Relaxed surfaces of LiAu2 (Cmcm)

Miller indices refer to the conventional cell with roughly a = 4.0 Å, b = 11.7 Å, c = 4.0 Å. A slab's termination, or an adsorbate's site, needn't be the most stable one. Unless it was free, the lattice is the bulk crystal's, which may come from another functional.

A (010) slab (8 Au and 4 Li atoms), relaxed in r2SCAN with the first 6 atoms held:
12
Lattice="3.8808 0 0 0 4.0247 0 0 0 24.666" pbc="T T F"
Li 0 1.006 5.787
Au 1.94 3.019 6.078
Au 1.94 1.006 7.93
Li 0 3.019 8.1
Au 1.94 3.019 10.018
Au 0 1.006 10.118
Li 1.94 1.006 12.048
Au 0 3.019 12.207
Au 0 1.006 14.104
Li 1.94 3.019 14.302
Au 1.94 1.006 16.228
Au 0 3.019 16.168

A (010) slab with H added as an adsorbate (32 Au, 1 H and 16 Li atoms), relaxed in r2SCAN with the first 24 atoms held:
49
Lattice="0 8.0494 0 -7.7616 -4.0247 0 0 0 24.666" pbc="T T F"
Au -5.821 -3.019 5.938
Au -5.821 1.006 5.938
Au -1.94 1.006 5.938
Au -1.94 5.031 5.938
Au -3.881 -1.006 5.998
Au -3.881 3.019 5.998
Au 0 3.019 5.998
Au 0 7.043 5.998
Li -5.821 -1.006 7.864
Li -1.94 -1.006 7.864
Li -5.821 3.019 7.864
Li -1.94 3.019 7.864
Au -3.881 1.006 8.062
Au 0 1.006 8.062
Au -3.881 5.031 8.062
Au 0 5.031 8.062
Au -3.881 -1.006 9.959
Au -3.881 3.019 9.959
Au 0 3.019 9.959
Au 0 7.043 9.959
Li -5.821 -3.019 10.118
Li -5.821 1.006 10.118
Li -1.94 1.006 10.118
Li -1.94 5.031 10.118
Au -5.821 -1.033 12.103
Au -3.881 0.999 12.093
Au -0.002 0.985 12.061
Au -1.937 3.01 12.113
Au -3.878 5.01 12.061
Au 0.001 5.024 12.093
Au -1.944 7.035 12.113
Au -5.821 2.981 12.158
Li -3.856 -1.019 14.069
Li -7.759 3.026 14.064
Li -3.883 3.026 14.064
Li -0.025 3.005 14.069
Au -5.821 -2.995 14.226
Au -1.925 1.023 14.239
Au -1.956 5.048 14.239
Au -5.821 0.821 14.266
Au -5.821 2.956 16.008
Au -2.019 3.04 16.084
Au -1.862 7.065 16.084
Au -5.821 -0.925 16.252
Li -3.84 1.008 16.389
Li -0.041 5.033 16.389
Li -7.621 -2.973 16.491
Li -4.022 5.077 16.491
H -5.821 -1.93 17.554

A (010) slab with H added as an adsorbate (32 Au, 1 H and 16 Li atoms), relaxed in r2SCAN with the first 24 atoms held:
49
Lattice="0 8.0494 0 -7.7616 -4.0247 0 0 0 24.666" pbc="T T F"
Au -5.821 -3.019 5.938
Au -5.821 1.006 5.938
Au -1.94 1.006 5.938
Au -1.94 5.031 5.938
Au -3.881 -1.006 5.998
Au -3.881 3.019 5.998
Au 0 3.019 5.998
Au 0 7.043 5.998
Li -5.821 -1.006 7.864
Li -1.94 -1.006 7.864
Li -5.821 3.019 7.864
Li -1.94 3.019 7.864
Au -3.881 1.006 8.062
Au 0 1.006 8.062
Au -3.881 5.031 8.062
Au 0 5.031 8.062
Au -3.881 -1.006 9.959
Au -3.881 3.019 9.959
Au 0 3.019 9.959
Au 0 7.043 9.959
Li -5.821 -3.019 10.118
Li -5.821 1.006 10.118
Li -1.94 1.006 10.118
Li -1.94 5.031 10.118
Au -5.824 -1.006 12.097
Au -3.879 1.004 12.073
Au -0.004 0.997 12.075
Au -1.94 3.019 12.106
Au -3.879 5.033 12.073
Au -0.004 5.04 12.075
Au -1.937 7.043 12.144
Au -5.832 3.019 12.156
Li -3.92 3.019 13.952
Li -0.045 3.019 14.041
Li -3.916 -1.006 14.068
Au -5.84 -2.932 14.247
Au -5.84 0.919 14.247
Li -7.706 3.019 14.152
Au -1.901 1.048 14.257
Au -1.901 4.99 14.257
Au -5.547 3.019 16.037
Au -1.958 -1.006 16.068
Au -2.586 3.019 16.1
Au -6.153 -1.006 16.186
Li -4.006 0.814 16.389
Li -4.006 5.223 16.389
Li -0.14 1.081 16.51
Li -0.14 4.956 16.51
H -7.197 -1.006 17.489

A (010) slab with H added as an adsorbate (32 Au, 1 H and 16 Li atoms), relaxed in r2SCAN with the first 24 atoms held:
49
Lattice="0 8.0494 0 -7.7616 -4.0247 0 0 0 24.666" pbc="T T F"
Au -5.821 -3.019 5.938
Au -5.821 1.006 5.938
Au -1.94 1.006 5.938
Au -1.94 5.031 5.938
Au -3.881 -1.006 5.998
Au -3.881 3.019 5.998
Au 0 3.019 5.998
Au 0 7.043 5.998
Li -5.821 -1.006 7.864
Li -1.94 -1.006 7.864
Li -5.821 3.019 7.864
Li -1.94 3.019 7.864
Au -3.881 1.006 8.062
Au 0 1.006 8.062
Au -3.881 5.031 8.062
Au 0 5.031 8.062
Au -3.881 -1.006 9.959
Au -3.881 3.019 9.959
Au 0 3.019 9.959
Au 0 7.043 9.959
Li -5.821 -3.019 10.118
Li -5.821 1.006 10.118
Li -1.94 1.006 10.118
Li -1.94 5.031 10.118
Au -5.817 -1.006 12.109
Au -1.94 -1.006 12.141
Au -3.881 1.006 12.057
Au 0 1.002 12.086
Au -5.821 3.019 12.141
Au -1.945 3.019 12.109
Au -3.881 5.031 12.057
Au 0 5.035 12.086
Li 0 3.019 14.019
Li -3.907 -1.006 14.105
Li -3.855 3.019 14.105
Li 0 7.043 14.07
Au -5.781 0.986 14.233
Au -1.981 1.026 14.233
Au -1.981 5.011 14.233
Au -5.781 5.051 14.233
Au -6.037 -1.006 16.113
Au -5.889 3.019 16.074
Au -1.725 3.019 16.113
Au -1.872 7.043 16.074
Li -3.881 1.006 16.313
Li -3.881 5.031 16.313
Li 0 0.946 16.458
Li 0 5.091 16.458
H 0 3.019 16.873

A (010) slab with S added as an adsorbate (32 Au, 16 Li and 1 S atoms), relaxed in r2SCAN with the first 24 atoms held:
49
Lattice="0 8.0494 0 -7.7616 -4.0247 0 0 0 24.666" pbc="T T F"
Au -5.821 -3.019 5.938
Au -5.821 1.006 5.938
Au -1.94 1.006 5.938
Au -1.94 5.031 5.938
Au -3.881 -1.006 5.998
Au -3.881 3.019 5.998
Au 0 3.019 5.998
Au 0 7.043 5.998
Li -5.821 -1.006 7.864
Li -1.94 -1.006 7.864
Li -5.821 3.019 7.864
Li -1.94 3.019 7.864
Au -3.881 1.006 8.062
Au 0 1.006 8.062
Au -3.881 5.031 8.062
Au 0 5.031 8.062
Au -3.881 -1.006 9.959
Au -3.881 3.019 9.959
Au 0 3.019 9.959
Au 0 7.043 9.959
Li -5.821 -3.019 10.118
Li -5.821 1.006 10.118
Li -1.94 1.006 10.118
Li -1.94 5.031 10.118
Au -7.751 -3.019 12.015
Au -3.891 1.006 12.015
Au -5.821 -1.006 12.122
Au -7.751 1.006 12.091
Au -5.821 3.019 12.122
Au -3.892 5.031 12.091
Au -1.94 3.075 12.152
Au -1.94 6.987 12.152
Li -3.867 -1.004 14.066
Au -1.94 1.006 14.053
Li -3.867 3.016 14.066
Li -0.014 3.016 14.066
Li -0.014 7.046 14.066
Au -5.831 -3.019 14.219
Au -5.812 1.006 14.219
Au -1.94 5.031 14.401
Au -5.821 -1.006 16.065
Au -1.94 -0.875 16.082
Au -1.94 2.887 16.082
Au -5.821 3.019 16.065
Li -3.855 5.031 16.339
Li -0.026 5.031 16.339
Li -7.478 -3.019 16.774
Li -4.164 1.006 16.774
S -1.94 1.006 17.628

A (010) slab with S added as an adsorbate (32 Au, 16 Li and 1 S atoms), relaxed in r2SCAN with the first 24 atoms held:
49
Lattice="0 8.0494 0 -7.7616 -4.0247 0 0 0 24.666" pbc="T T F"
Au -5.821 -3.019 5.938
Au -5.821 1.006 5.938
Au -1.94 1.006 5.938
Au -1.94 5.031 5.938
Au -3.881 -1.006 5.998
Au -3.881 3.019 5.998
Au 0 3.019 5.998
Au 0 7.043 5.998
Li -5.821 -1.006 7.864
Li -1.94 -1.006 7.864
Li -5.821 3.019 7.864
Li -1.94 3.019 7.864
Au -3.881 1.006 8.062
Au 0 1.006 8.062
Au -3.881 5.031 8.062
Au 0 5.031 8.062
Au -3.881 -1.006 9.959
Au -3.881 3.019 9.959
Au 0 3.019 9.959
Au 0 7.043 9.959
Li -5.821 -3.019 10.118
Li -5.821 1.006 10.118
Li -1.94 1.006 10.118
Li -1.94 5.031 10.118
Au 0 1.006 12.03
Au 0 5.031 12.03
Au -5.816 -1.006 12.104
Au -1.946 -1.006 12.104
Au -3.881 1.01 12.088
Au -3.881 5.027 12.088
Au -5.82 3.019 12.161
Au -1.942 3.019 12.161
Li -7.739 -1.006 14.11
Li -3.881 -1.006 14.117
Li -3.881 3.019 14.082
Li -0.023 7.043 14.11
Au -5.874 -2.956 14.228
Au -5.874 0.943 14.228
Au -1.888 0.943 14.228
Au -1.888 5.094 14.228
Au -5.76 3.019 16.021
Au -2.001 3.019 16.021
Au -5.739 -1.006 16.163
Au -2.023 -1.006 16.163
Li 0 1.006 16.367
Li 0 5.031 16.367
Li -3.881 1.121 16.756
Li -3.881 4.916 16.756
S -3.881 -1.006 17.751

A (010) slab (32 Au and 16 Li atoms), relaxed in r2SCAN with the first 24 atoms held:
48
Lattice="0 8.0494 0 -7.7616 -4.0247 0 0 0 24.666" pbc="T T F"
Au -5.821 -3.019 5.938
Au -5.821 1.006 5.938
Au -1.94 1.006 5.938
Au -1.94 5.031 5.938
Au -3.881 -1.006 5.998
Au -3.881 3.019 5.998
Au 0 3.019 5.998
Au 0 7.043 5.998
Li -5.821 -1.006 7.864
Li -1.94 -1.006 7.864
Li -5.821 3.019 7.864
Li -1.94 3.019 7.864
Au -3.881 1.006 8.062
Au 0 1.006 8.062
Au -3.881 5.031 8.062
Au 0 5.031 8.062
Au -3.881 -1.006 9.959
Au -3.881 3.019 9.959
Au 0 3.019 9.959
Au 0 7.043 9.959
Li -5.821 -3.019 10.118
Li -5.821 1.006 10.118
Li -1.94 1.006 10.118
Li -1.94 5.031 10.118
Au -5.821 -1.006 12.117
Au -3.881 1.006 12.084
Au 0 1.006 12.084
Au -5.821 3.019 12.117
Au -1.94 3.02 12.117
Au -3.881 5.031 12.086
Au 0 5.031 12.086
Au -1.94 7.042 12.117
Li -7.761 -1.003 14.067
Li -3.882 -1.009 14.067
Li -7.761 3.016 14.067
Li -3.882 3.021 14.067
Au -5.825 -3.019 14.238
Au -5.818 1.006 14.238
Au -1.94 1.006 14.233
Au -1.94 5.031 14.243
Au -5.821 -1.006 16.096
Au -1.94 -1 16.094
Au -5.821 3.019 16.096
Au -1.94 3.012 16.094
Li -7.757 -3.019 16.392
Li -3.885 1.006 16.392
Li -3.88 5.031 16.388
Li 0 5.031 16.388
